Relaxed structures from a DFT study of EtSH adsorbed on bare Ir(111)

They can include metastable forms and reference structures, such as a clean host or a free molecule. Learned potentials proposed many of the starting structures, and made any amorphous part.

A slab (C2H6Ir64S), relaxed in r2SCAN+rVV10 with the first 32 atoms held:
73
Lattice="10.8437 0 0 -5.4218 9.3909 0 0 0 28" pbc="T T F"
Ir 0 1.565 5
Ir 2.711 1.565 5
Ir 5.422 1.565 5
Ir 8.133 1.565 5
Ir -1.355 3.913 5
Ir 1.355 3.913 5
Ir 4.066 3.913 5
Ir 6.777 3.913 5
Ir -2.711 6.261 5
Ir 0 6.261 5
Ir 2.711 6.261 5
Ir 5.422 6.261 5
Ir -4.066 8.608 5
Ir -1.355 8.608 5
Ir 1.355 8.608 5
Ir 4.066 8.608 5
Ir 1.355 0.783 7.213
Ir 4.066 0.783 7.213
Ir 6.777 0.783 7.213
Ir 9.488 0.783 7.213
Ir 0 3.13 7.213
Ir 2.711 3.13 7.213
Ir 5.422 3.13 7.213
Ir 8.133 3.13 7.213
Ir -1.355 5.478 7.213
Ir 1.355 5.478 7.213
Ir 4.066 5.478 7.213
Ir 6.777 5.478 7.213
Ir -2.711 7.826 7.213
Ir 0 7.826 7.213
Ir 2.711 7.826 7.213
Ir 5.422 7.826 7.213
Ir -1.349 2.345 9.388
Ir 1.363 2.342 9.391
Ir 4.072 2.339 9.39
Ir 6.782 2.341 9.388
Ir -2.703 4.696 9.389
Ir 0.005 4.697 9.392
Ir 2.716 4.692 9.39
Ir 5.427 4.692 9.39
Ir -4.055 7.043 9.39
Ir 1.356 7.043 9.392
Ir 4.071 7.039 9.39
Ir -1.35 7.053 9.415
Ir -5.414 9.388 9.389
Ir -2.699 9.384 9.411
Ir -0.008 9.382 9.412
Ir 2.711 9.386 9.393
Ir 0.001 1.564 11.564
Ir 2.707 1.589 11.56
Ir 5.432 1.582 11.556
Ir 8.139 1.566 11.562
Ir -1.352 3.908 11.563
Ir 1.359 3.91 11.563
Ir 4.072 3.913 11.563
Ir 6.783 3.91 11.564
Ir -2.721 6.241 11.558
Ir 0.019 6.235 11.562
Ir 2.719 6.255 11.564
Ir 5.425 6.255 11.564
Ir -4.089 8.6 11.559
Ir 1.384 8.602 11.562
Ir 4.073 8.606 11.561
Ir -1.345 8.605 11.693
S -1.523 8.549 13.998
H 1.461 8.584 14.047
H 5.262 1.129 14.227
H -2.567 9.38 14.22
C 5.144 0.223 14.832
C 1.027 8.874 15.014
H 7.174 0.135 15.505
H 0.9 7.968 15.609
H 4.689 0.485 15.789

A slab (C2H6Ir64S), relaxed in r2SCAN+rVV10 with the first 32 atoms held:
73
Lattice="10.8437 0 0 -5.4218 9.3909 0 0 0 28" pbc="T T F"
Ir 0 1.565 5
Ir 2.711 1.565 5
Ir 5.422 1.565 5
Ir 8.133 1.565 5
Ir -1.355 3.913 5
Ir 1.355 3.913 5
Ir 4.066 3.913 5
Ir 6.777 3.913 5
Ir -2.711 6.261 5
Ir 0 6.261 5
Ir 2.711 6.261 5
Ir 5.422 6.261 5
Ir -4.066 8.608 5
Ir -1.355 8.608 5
Ir 1.355 8.608 5
Ir 4.066 8.608 5
Ir 1.355 0.783 7.213
Ir 4.066 0.783 7.213
Ir 6.777 0.783 7.213
Ir 9.488 0.783 7.213
Ir 0 3.13 7.213
Ir 2.711 3.13 7.213
Ir 5.422 3.13 7.213
Ir 8.133 3.13 7.213
Ir -1.355 5.478 7.213
Ir 1.355 5.478 7.213
Ir 4.066 5.478 7.213
Ir 6.777 5.478 7.213
Ir -2.711 7.826 7.213
Ir 0 7.826 7.213
Ir 2.711 7.826 7.213
Ir 5.422 7.826 7.213
Ir -1.35 2.345 9.391
Ir 1.363 2.347 9.388
Ir 4.071 2.349 9.391
Ir 6.784 2.345 9.391
Ir -2.706 4.692 9.391
Ir 0.011 4.695 9.391
Ir 2.716 4.706 9.412
Ir 5.423 4.696 9.391
Ir -1.347 7.04 9.391
Ir 1.369 7.036 9.412
Ir 4.061 7.034 9.415
Ir 6.779 7.039 9.391
Ir -5.418 9.384 9.389
Ir -2.705 9.387 9.388
Ir 0.007 9.386 9.391
Ir 2.717 9.381 9.391
Ir 0.006 1.561 11.564
Ir 2.715 1.56 11.563
Ir 5.426 1.562 11.562
Ir 8.139 1.565 11.564
Ir -1.353 3.908 11.564
Ir 1.345 3.895 11.556
Ir 4.088 3.89 11.56
Ir 6.784 3.909 11.566
Ir -2.707 6.259 11.563
Ir -0.022 6.253 11.562
Ir 5.453 6.255 11.562
Ir -4.061 8.608 11.563
Ir -1.354 8.608 11.564
Ir 1.351 8.631 11.56
Ir 4.079 8.627 11.558
Ir 2.716 6.254 11.686
S 2.753 6.384 13.99
H 1.641 4.269 14.221
H 1.524 6.868 14.295
H 3.381 4.177 14.503
C 2.477 4.741 14.747
C 2.242 4.863 16.239
H 1.336 5.433 16.453
H 2.118 3.866 16.665
H 3.082 5.346 16.739

A slab (C2H6Ir64S), relaxed in r2SCAN+rVV10 with the first 32 atoms held:
73
Lattice="10.8437 0 0 -5.4218 9.3909 0 0 0 28" pbc="T T F"
Ir 0 1.565 5
Ir 2.711 1.565 5
Ir 5.422 1.565 5
Ir 8.133 1.565 5
Ir -1.355 3.913 5
Ir 1.355 3.913 5
Ir 4.066 3.913 5
Ir 6.777 3.913 5
Ir -2.711 6.261 5
Ir 0 6.261 5
Ir 2.711 6.261 5
Ir 5.422 6.261 5
Ir -4.066 8.608 5
Ir -1.355 8.608 5
Ir 1.355 8.608 5
Ir 4.066 8.608 5
Ir 1.355 0.783 7.213
Ir 4.066 0.783 7.213
Ir 6.777 0.783 7.213
Ir 9.488 0.783 7.213
Ir 0 3.13 7.213
Ir 2.711 3.13 7.213
Ir 5.422 3.13 7.213
Ir 8.133 3.13 7.213
Ir -1.355 5.478 7.213
Ir 1.355 5.478 7.213
Ir 4.066 5.478 7.213
Ir 6.777 5.478 7.213
Ir -2.711 7.826 7.213
Ir 0 7.826 7.213
Ir 2.711 7.826 7.213
Ir 5.422 7.826 7.213
Ir -1.348 2.347 9.388
Ir 1.36 2.348 9.391
Ir 4.072 2.345 9.39
Ir 6.782 2.344 9.39
Ir -2.7 4.695 9.391
Ir 0.005 4.703 9.412
Ir 2.711 4.695 9.391
Ir 5.426 4.691 9.39
Ir -4.057 7.039 9.39
Ir -1.341 7.035 9.414
Ir 1.348 7.034 9.413
Ir 4.067 7.038 9.392
Ir -5.416 9.388 9.387
Ir -2.703 9.385 9.392
Ir 0.005 9.383 9.39
Ir 2.714 9.384 9.389
Ir 0.004 1.561 11.564
Ir 2.715 1.562 11.563
Ir 5.428 1.566 11.564
Ir 8.139 1.563 11.563
Ir -1.365 3.893 11.559
Ir 1.375 3.889 11.561
Ir 4.073 3.907 11.565
Ir 6.78 3.908 11.564
Ir -2.736 6.253 11.559
Ir 2.738 6.254 11.561
Ir 5.427 6.258 11.561
Ir -4.066 8.607 11.563
Ir -1.36 8.633 11.563
Ir 1.367 8.627 11.556
Ir 4.072 8.61 11.562
Ir 0.012 6.256 11.692
S -0.258 6.26 13.986
H 2.787 6.33 13.985
H 1.076 8.169 14.341
H 0.187 5.043 14.379
C 1.028 7.22 14.884
C 2.373 6.544 14.981
H 2.316 5.602 15.53
H 3.084 7.202 15.487
H 0.593 7.409 15.868

A slab (C2H6Ir64S), relaxed in r2SCAN+rVV10 with the first 32 atoms held:
73
Lattice="10.8437 0 0 -5.4218 9.3909 0 0 0 28" pbc="T T F"
Ir 0 1.565 5
Ir 2.711 1.565 5
Ir 5.422 1.565 5
Ir 8.133 1.565 5
Ir -1.355 3.913 5
Ir 1.355 3.913 5
Ir 4.066 3.913 5
Ir 6.777 3.913 5
Ir -2.711 6.261 5
Ir 0 6.261 5
Ir 2.711 6.261 5
Ir 5.422 6.261 5
Ir -4.066 8.608 5
Ir -1.355 8.608 5
Ir 1.355 8.608 5
Ir 4.066 8.608 5
Ir 1.355 0.783 7.213
Ir 4.066 0.783 7.213
Ir 6.777 0.783 7.213
Ir 9.488 0.783 7.213
Ir 0 3.13 7.213
Ir 2.711 3.13 7.213
Ir 5.422 3.13 7.213
Ir 8.133 3.13 7.213
Ir -1.355 5.478 7.213
Ir 1.355 5.478 7.213
Ir 4.066 5.478 7.213
Ir 6.777 5.478 7.213
Ir -2.711 7.826 7.213
Ir 0 7.826 7.213
Ir 2.711 7.826 7.213
Ir 5.422 7.826 7.213
Ir -1.349 2.347 9.389
Ir 1.362 2.346 9.376
Ir 4.072 2.348 9.392
Ir 6.784 2.346 9.387
Ir -2.703 4.691 9.39
Ir 0.01 4.7 9.402
Ir 2.713 4.699 9.397
Ir 5.425 4.692 9.392
Ir -4.061 7.035 9.398
Ir -1.328 7.027 9.425
Ir 1.361 7.041 9.395
Ir 4.052 7.025 9.421
Ir -2.703 9.379 9.387
Ir 0.006 9.386 9.384
Ir 2.718 9.383 9.385
Ir 5.427 9.38 9.385
Ir 1.361 3.846 11.545
Ir 0.004 1.559 11.561
Ir 2.711 1.558 11.559
Ir 5.422 1.569 11.56
Ir 8.144 1.566 11.563
Ir -1.368 3.894 11.564
Ir 4.088 3.893 11.567
Ir 6.783 3.907 11.567
Ir -2.721 6.253 11.567
Ir 5.438 6.255 11.568
Ir -4.067 8.612 11.564
Ir -1.368 8.626 11.561
Ir 4.084 8.621 11.558
Ir 1.355 8.674 11.551
Ir -0.041 6.267 11.675
Ir 2.756 6.264 11.668
S 1.37 6.228 13.452
H 1.41 5.134 14.26
H 1.161 8.428 14.252
H 3.573 7.856 14.575
C 1.458 7.507 14.761
C 2.85 7.585 15.348
H 0.685 7.232 15.483
H 3.157 6.638 15.793
H 2.87 8.352 16.125

A slab (C2H6Ir64S), relaxed in rev-vdW-DF2 with the first 32 atoms held:
73
Lattice="10.9141 0 0 -5.4571 9.4519 0 0 0 28.182" pbc="T T F"
Ir 0 1.575 5.033
Ir 2.729 1.575 5.033
Ir 5.457 1.575 5.033
Ir 8.186 1.575 5.033
Ir -1.364 3.938 5.033
Ir 1.364 3.938 5.033
Ir 4.092 3.938 5.033
Ir 6.821 3.938 5.033
Ir -2.729 6.302 5.033
Ir 0 6.302 5.033
Ir 2.729 6.302 5.033
Ir 5.457 6.302 5.033
Ir -4.092 8.664 5.033
Ir -1.364 8.664 5.033
Ir 1.364 8.664 5.033
Ir 4.092 8.664 5.033
Ir 1.364 0.788 7.26
Ir 4.092 0.788 7.26
Ir 6.821 0.788 7.26
Ir 9.55 0.788 7.26
Ir 0 3.15 7.26
Ir 2.729 3.15 7.26
Ir 5.457 3.15 7.26
Ir 8.186 3.15 7.26
Ir -1.364 5.514 7.26
Ir 1.364 5.514 7.26
Ir 4.092 5.514 7.26
Ir 6.821 5.514 7.26
Ir -2.729 7.877 7.26
Ir 0 7.877 7.26
Ir 2.729 7.877 7.26
Ir 5.457 7.877 7.26
Ir -1.359 2.36 9.449
Ir 6.825 2.358 9.449
Ir -2.722 4.727 9.45
Ir 1.371 2.358 9.452
Ir 4.097 2.356 9.451
Ir 0.003 4.727 9.452
Ir 2.733 4.724 9.451
Ir 5.461 4.724 9.451
Ir -4.083 7.088 9.451
Ir -1.36 7.1 9.477
Ir 1.364 7.089 9.452
Ir 4.096 7.085 9.451
Ir -5.45 9.449 9.45
Ir -2.717 9.445 9.472
Ir -0.009 9.444 9.474
Ir 2.728 9.448 9.453
Ir 0 1.575 11.64
Ir 2.723 1.6 11.636
Ir 5.466 1.593 11.632
Ir 8.191 1.577 11.638
Ir -1.362 3.935 11.639
Ir 1.366 3.936 11.639
Ir 4.097 3.939 11.639
Ir 6.826 3.936 11.639
Ir -2.74 6.282 11.634
Ir 0.019 6.277 11.638
Ir 2.736 6.297 11.64
Ir 5.458 6.297 11.639
Ir -4.117 8.657 11.634
Ir 1.392 8.658 11.637
Ir 4.098 8.663 11.637
Ir -1.354 8.662 11.759
S -1.536 8.59 14.088
H 1.458 8.698 14.185
H 5.244 1.156 14.305
H -2.614 9.403 14.296
C 5.136 0.252 14.93
C 0.999 8.994 15.147
H 7.163 0.222 15.644
H 0.883 8.09 15.761
H 4.652 0.524 15.88

A slab (C2H6Ir64S), relaxed in vdW-DF2 with the first 32 atoms held:
73
Lattice="11.2731 0 0 -5.6365 9.7628 0 0 0 29.1088" pbc="T T F"
Ir 0 1.627 5.198
Ir 2.818 1.627 5.198
Ir 5.637 1.627 5.198
Ir 8.455 1.627 5.198
Ir -1.409 4.068 5.198
Ir 1.409 4.068 5.198
Ir 4.227 4.068 5.198
Ir 7.045 4.068 5.198
Ir -2.818 6.509 5.198
Ir 0 6.509 5.198
Ir 2.818 6.509 5.198
Ir 5.637 6.509 5.198
Ir -4.227 8.949 5.198
Ir -1.409 8.949 5.198
Ir 1.409 8.949 5.198
Ir 4.227 8.949 5.198
Ir 1.409 0.814 7.499
Ir 4.227 0.814 7.499
Ir 7.045 0.814 7.499
Ir 9.864 0.814 7.499
Ir 0 3.254 7.499
Ir 2.818 3.254 7.499
Ir 5.637 3.254 7.499
Ir 8.455 3.254 7.499
Ir -1.409 5.695 7.499
Ir 1.409 5.695 7.499
Ir 4.227 5.695 7.499
Ir 7.045 5.695 7.499
Ir -2.818 8.136 7.499
Ir 0 8.136 7.499
Ir 2.818 8.136 7.499
Ir 5.637 8.136 7.499
Ir 0.005 -0.001 9.755
Ir -1.407 2.44 9.754
Ir 1.413 2.436 9.757
Ir 4.229 2.433 9.756
Ir 7.046 2.435 9.754
Ir -2.814 4.885 9.754
Ir 0 4.885 9.757
Ir 2.82 4.881 9.756
Ir 5.638 4.88 9.756
Ir -4.218 7.324 9.756
Ir -1.407 7.339 9.791
Ir 1.404 7.324 9.757
Ir 4.228 7.32 9.756
Ir -2.808 9.756 9.785
Ir -0.016 9.753 9.788
Ir 2.814 9.76 9.757
Ir -0.003 1.628 12.021
Ir 8.458 1.629 12.019
Ir 2.809 1.658 12.016
Ir 5.645 1.651 12.011
Ir -1.409 4.065 12.02
Ir 1.409 4.066 12.02
Ir 4.231 4.069 12.02
Ir 7.049 4.065 12.021
Ir -2.836 6.486 12.013
Ir 0.021 6.479 12.017
Ir 2.824 6.505 12.022
Ir 5.636 6.505 12.02
Ir -4.26 8.943 12.014
Ir 1.442 8.944 12.014
Ir 4.23 8.949 12.018
Ir -1.397 8.947 12.182
S -1.57 8.839 14.599
H 1.459 8.975 14.823
H -2.656 9.62 14.822
H 5.402 1.109 14.878
C 5.278 0.216 15.492
C 0.967 9.264 15.756
H 7.277 0.181 16.284
H 4.768 0.478 16.42
H 0.826 8.37 16.365
